Relaxed structures from a DFT study of the aqueous cleavage of the Si-Si bond of Si(OH)3-SiH2BH3⁻ (a cluster model of boron-doped silicon) by HF; 3 further explicit waters

They can include metastable forms and fragments. Learned potentials proposed many of the starting structures.

The reactants' complex (1 B, 1 F, 15 H, 6 O and 2 Si atoms, charge -1, singlet), relaxed in B3LYP-D4 in a continuum of water:
25
pbc="F F F"
B 1.495 -1.224 -1.333
Si 0.846 -1.942 0.445
Si -1.16 -0.971 1.18
O -1.945 -1.719 2.441
O -2.362 -0.992 0.042
O -0.92 0.636 1.564
F 1.265 3.067 -0.41
O 1.584 1.603 1.92
O -1.002 2.317 -0.606
O -1.3 0.179 -2.263
H 1.575 0.004 -1.259
H 0.682 -1.553 -2.209
H 2.595 -1.711 -1.61
H 1.782 -1.728 1.606
H 0.576 -3.421 0.501
H -1.426 -1.898 3.239
H -2.119 -0.607 -0.83
H 0.007 0.926 1.78
H 0.282 2.747 -0.536
H 1.63 2.128 1.093
H 2.267 0.922 1.826
H -1.11 1.771 0.213
H -1.098 1.655 -1.336
H -0.46 -0.332 -2.308
H -1.685 0.142 -3.152

The products' complex (1 B, 1 F, 15 H, 6 O and 2 Si atoms, charge -1, singlet), relaxed in B3LYP-D4 in a continuum of water:
25
pbc="F F F"
B 1.423 1.27 -0.405
Si 0.948 2.185 1.321
Si -1.988 -1.57 -0.764
O -2.472 -0.57 -1.942
O -1.961 -0.824 0.674
O -0.633 -2.4 -1.091
F -3.16 -2.685 -0.754
O -1.096 1.671 -2.435
O -0.027 -1.429 2.416
O 1.637 -1.843 0.256
H 0.53 0.47 -0.672
H 2.5 0.672 -0.292
H 1.516 2.113 -1.303
H 0.873 1.297 2.535
H 1.891 3.268 1.771
H -1.533 2.461 -2.079
H 0.673 -1.638 1.754
H 0.217 -2.215 -0.615
H 1.884 -0.932 -0.019
H -0.282 1.573 -1.896
H -1.969 0.273 -2.114
H 0.248 -0.574 2.788
H -1.272 -1.065 1.355
H 2.441 -2.381 0.182
H -0.388 2.874 1.329

An intermediate (1 B, 1 F, 15 H, 6 O and 2 Si atoms, charge -1, singlet), relaxed in B3LYP-D4 in a continuum of water:
25
pbc="F F F"
B 2.049 -0.936 0.624
Si 1.751 1.072 0.545
Si -0.189 1.813 -0.567
O -0.636 3.436 -0.785
O -1.183 1.702 0.905
O -1.255 0.697 -1.363
F 0.715 1.881 -2.124
O -1.964 -1.458 -0.247
O -1.342 -0.651 2.1
O -0.005 -3.043 -0.806
H 3.153 -1.184 1.124
H 1.165 -1.471 1.304
H 2.023 -1.391 -0.53
H 2.901 1.803 -0.099
H 1.716 1.694 1.92
H -0.259 3.81 -1.595
H -2.104 1.98 0.782
H -0.988 0.535 -2.281
H -0.422 -0.969 2.147
H 0.114 -3.194 -1.757
H -1.714 -0.573 -0.74
H -1.788 -1.234 0.745
H -1.259 0.286 1.74
H -1.235 -2.127 -0.505
H 0.757 -2.476 -0.537
